Relaxed point defects in LaBiOSe2 (P4/nmm)

Each is one defect in a periodic cell, named by the atoms that it adds and removes. Nearby atoms may have rearranged, and its site needn't be the most stable one. Unless it was free, the lattice is the bulk crystal's, which may come from another functional.

One interstitial H atom (Bi16HLa16O16Se32, charge +1), loosely relaxed in r2SCAN+rVV10:
81
Lattice="8.2461 8.2461 0 -8.2461 8.2461 0 0 0 14.6289" pbc="T T T"
O 1.058 3.096 0.005
O -1.034 5.158 0.014
O -7.189 7.213 0.006
O 1.022 7.225 0.005
O 5.162 7.227 0.022
O -1.058 9.276 0.01
O 3.089 9.277 0.025
O 1.02 11.328 0.005
O 5.162 11.328 0.021
O -1.036 13.397 0.015
O -1.015 1.032 0.055
La -3.086 5.137 1.234
La 1.022 5.163 1.226
La 5.159 5.171 1.236
La -3.071 9.277 1.174
La 1.02 9.277 1.234
La 1.02 13.39 1.225
La 0.939 1.031 1.306
La 5.143 9.277 1.253
Se -5.159 7.245 2.72
Se -1.058 7.228 2.741
Se -5.161 11.307 2.721
Se -1.062 11.325 2.741
Se -1.035 3.1 2.779
Se 3.079 7.207 2.762
Se 7.208 7.207 2.778
Se 3.082 11.345 2.761
Bi -1.048 3.097 5.42
Bi 3.079 3.086 5.363
Bi -5.166 7.222 5.362
Bi -1.048 7.221 5.379
Bi 3.078 7.22 5.395
Bi 7.197 7.212 5.42
Bi -1.049 11.334 5.378
Bi 3.076 11.337 5.395
Se -3.083 5.158 5.817
Se 1.041 5.156 5.811
Se -3.086 9.278 5.829
Se 1.037 9.278 5.82
Se 5.168 9.279 5.828
Se -3.084 13.399 5.815
Se 1.041 13.403 5.811
Se -7.196 9.277 5.859
Se -1.038 3.09 8.83
Se 3.081 3.092 8.83
Se -5.165 7.217 8.829
Se -1.042 7.215 8.811
Se 3.082 7.216 8.819
Se 7.207 7.22 8.832
Se -1.042 11.341 8.81
Se 3.082 11.336 8.82
Bi -3.054 5.137 9.226
Bi 1.06 5.167 9.226
Bi -7.144 9.279 9.249
Bi -3.053 13.418 9.226
Bi 1.06 13.389 9.228
Bi -3.056 9.279 9.264
Bi 1.054 9.278 9.253
Bi 5.187 9.28 9.267
Se -3.059 5.106 11.867
Se 1.024 5.194 11.868
Se 5.193 5.206 11.868
Se -7.198 9.278 11.917
Se -3.113 9.278 11.894
Se 1.019 9.277 11.887
Se 5.182 9.277 11.902
Se 1.016 13.358 11.87
La 3.122 3.298 13.334
La -5.126 7.012 13.335
La -1.017 3.093 13.44
La -1.029 7.209 13.415
La 3.097 7.258 13.421
La -1.029 11.345 13.415
La 3.096 11.296 13.422
La -1.017 15.462 13.441
H -5.914 9.277 13.735
O -5.251 9.277 14.466
O 3.099 5.194 14.626
O -3.132 7.212 14.612
O -3.132 11.342 14.612
O 3.096 13.361 14.626

One interstitial H atom (Bi16HLa16O16Se32, charge -1), loosely relaxed in r2SCAN+rVV10:
81
Lattice="8.2461 8.2461 0 -8.2461 8.2461 0 0 0 14.6289" pbc="T T T"
La 1.031 1.033 1.186
La -3.086 5.156 1.187
La 1.04 5.155 1.188
La -3.08 9.277 1.186
La 1.042 9.276 1.181
La 5.157 9.279 1.184
La -3.086 13.4 1.187
La 1.037 13.4 1.188
Se -1.031 3.091 2.727
Se 3.091 3.094 2.691
Se -5.155 7.216 2.69
Se -1.034 7.219 2.722
Se 3.092 7.222 2.725
Se 7.215 7.221 2.727
Se -1.034 11.333 2.721
Se 3.091 11.335 2.724
Bi 3.046 3.093 5.332
Bi -5.199 7.215 5.332
Bi -1.062 3.09 5.37
Bi -1.086 7.214 5.362
Bi 3.047 7.221 5.362
Bi 7.184 7.216 5.369
Bi -1.085 11.34 5.36
Bi 3.047 11.332 5.361
Se 1.009 5.191 5.745
Se 5.157 5.183 5.749
Se 1.008 13.365 5.746
Se -3.089 5.124 5.751
Se -7.188 9.275 5.785
Se -3.142 9.278 5.78
Se 1.003 9.277 5.774
Se 5.165 9.275 5.773
Se 3.024 3.378 8.552
Se -5.224 6.924 8.551
Se -1.199 7.243 8.749
Se -1.197 11.311 8.749
Se -1.002 3.085 8.759
Se 3.029 7.298 8.761
Se 3.028 11.258 8.767
Se -1.001 15.473 8.762
Bi -3.03 5.1 9.185
Bi 1.035 5.237 9.182
Bi 1.025 9.276 9.211
Bi 5.313 9.277 9.208
Bi 1.034 13.32 9.186
Bi -3.031 13.458 9.182
Bi -6.875 9.277 9.329
Bi -3.222 9.277 9.295
H -5.077 9.273 10.076
Se 1.058 5.145 11.838
Se -3.083 5.168 11.842
Se 5.173 9.28 11.849
Se -3.083 13.388 11.838
Se 1.056 13.412 11.84
Se 0.97 1.034 11.947
Se -3.007 9.279 11.931
Se 1.044 9.28 11.851
La -1.031 3.099 13.389
La -5.147 7.221 13.402
La -1.012 7.21 13.39
La 3.104 7.212 13.379
La -5.146 11.336 13.402
La -1.013 11.345 13.391
La 3.103 11.345 13.379
La -1.031 15.459 13.389
O -1.034 1.033 14.616
O -3.09 3.096 14.604
O 1.032 3.1 14.61
O -5.146 5.154 14.604
O -1.023 5.156 14.61
O 3.101 5.157 14.603
O -3.08 7.214 14.605
O 1.046 7.214 14.602
O 5.156 7.216 14.604
O -5.145 9.278 14.622
O -1.013 9.278 14.612
O 3.101 9.278 14.594
O -3.08 11.342 14.606
O 1.045 11.34 14.603
O -1.024 13.401 14.609
O 1.031 15.457 14.611
